Relaxed crystal structures

KAu(IO3)4 (C2), relaxed in r2SCAN:
{"group": "C2", "cell": {"a": 13.477, "b": 5.488, "c": 8.371, "beta": 108.96}, "sites": [["K", "2a", 0, 0, 0], ["Au", "2b", 0, 0.8267, 0.5], ["I", "4c", 0.1533, 0.5141, 0.3422], ["I", "4c", 0.1786, 0.5634, 0.8341], ["O", "4c", 0.0263, 0.4376, 0.1983], ["O", "4c", 0.1029, 0.8446, 0.7308], ["O", "4c", 0.1176, 0.828, 0.4042], ["O", "4c", 0.1501, 0.3548, 0.529], ["O", "4c", 0.1984, 0.1553, 0.1887], ["O", "4c", 0.1962, 0.6899, 0.0409]]}

KIO3 (R3), relaxed in r2SCAN:
{"group": "R3", "cell": {"a": 12.572, "c": 7.796}, "sites": [["K", "3a", 0, 0, 0], ["K", "9b", 0.657, 0.8133, 0.3319], ["I", "3a", 0, 0, 0.4918], ["I", "9b", 0.823, 0.1571, 0.1632], ["O", "9b", 0.142, 0.0364, 0.3827], ["O", "9b", 0.9515, 0.2251, 0.0135], ["O", "9b", 0.0015, 0.7507, 0.0921], ["O", "9b", 0.8156, 0.9417, 0.7296]]}

K2(IO3)(NO3) (R3), relaxed in r2SCAN:
{"group": "R3", "cell": {"a": 5.943, "c": 17.504}, "sites": [["K", "3a", 0, 0, 0], ["K", "3a", 0, 0, 0.4897], ["I", "3a", 0, 0, 0.2639], ["N", "3a", 0, 0, 0.7161], ["O", "9b", -0.0665, 0.2342, 0.2195], ["O", "9b", -0.1575, 0.0821, 0.7155]]}

KNa2(IO3)3 (P3c1), relaxed in r2SCAN:
{"group": "P3c1", "cell": {"a": 5.882, "c": 16.609}, "sites": [["K", "2a", 0, 0, 0.01], ["Na", "2b", "1/3", "2/3", 0.6572], ["Na", "2c", "2/3", "1/3", 0.3183], ["I", "2a", 0, 0, 0.2707], ["I", "2b", "1/3", "2/3", 0.9275], ["I", "2c", "2/3", "1/3", 0.6092], ["O", "6d", -0.0312, 0.2578, 0.2203], ["O", "6d", 0.3242, 0.9389, 0.8789], ["O", "6d", 0.5698, 0.5468, 0.5594]]}

K2Na(IO3)3 (P3c1), relaxed in r2SCAN:
{"group": "P3c1", "cell": {"a": 6.061, "c": 16.385}, "sites": [["K", "2a", 0, 0, 0.01], ["K", "2b", "1/3", "2/3", 0.6824], ["Na", "2c", "2/3", "1/3", 0.3205], ["I", "2a", 0, 0, 0.2768], ["I", "2b", "1/3", "2/3", 0.9292], ["I", "2c", "2/3", "1/3", 0.6031], ["O", "6d", -0.093, 0.2065, 0.2252], ["O", "6d", 0.3183, 0.9248, 0.8779], ["O", "6d", 0.5804, 0.5472, 0.5533]]}

KNa(IO3)2 (Pc), relaxed in r2SCAN:
{"group": "Pc", "cell": {"a": 8.966, "b": 5.934, "c": 6.435, "beta": 95.71}, "sites": [["K", "2a", 0, 0.7553, 0], ["Na", "2a", 0.4872, 0.2464, 0.5192], ["I", "2a", 0.2749, 0.7558, 0.4827], ["I", "2a", 0.748, 0.2503, 0.9565], ["O", "2a", 0.2664, 0.0351, 0.597], ["O", "2a", 0.3422, 0.5908, 0.7116], ["O", "2a", 0.076, 0.6869, 0.4556], ["O", "2a", 0.7102, 0.5155, 0.0831], ["O", "2a", 0.8164, 0.0772, 0.1781], ["O", "2a", 0.5604, 0.1382, 0.8967]]}

KNa(IO3)2 (P21/c), relaxed in r2SCAN:
{"group": "P2_1/n", "cell": {"a": 6.036, "b": 6.637, "c": 8.465, "beta": 89.69}, "sites": [["K", "2c", 0.5, 0, 0.5], ["Na", "2b", 0.5, 0, 0], ["I", "4e", 0.0082, 0.0181, 0.2422], ["O", "4e", 0.1555, 0.1431, 0.0827], ["O", "4e", 0.1128, 0.1713, 0.4025], ["O", "4e", 0.7299, 0.115, 0.224]]}

KNa(IO3)2 (P21), relaxed in r2SCAN:
{"group": "P2_1", "cell": {"a": 6.001, "b": 6.479, "c": 8.58, "beta": 89.44}, "sites": [["K", "2a", 0.2301, 0, 0.2591], ["Na", "2a", 0.2318, -0.0003, 0.7489], ["I", "2a", 0.7482, 0.0177, 0.9946], ["I", "2a", 0.734, 0.9693, 0.5074], ["O", "2a", 0.846, 0.0993, 0.8028], ["O", "2a", 0.531, 0.8196, 0.6179], ["O", "2a", 0.8897, 0.215, 0.1053], ["O", "2a", 0.6733, 0.8652, 0.3153], ["O", "2a", 0.4637, 0.109, 0.9902], ["O", "2a", -0.0095, 0.8293, 0.5415]]}
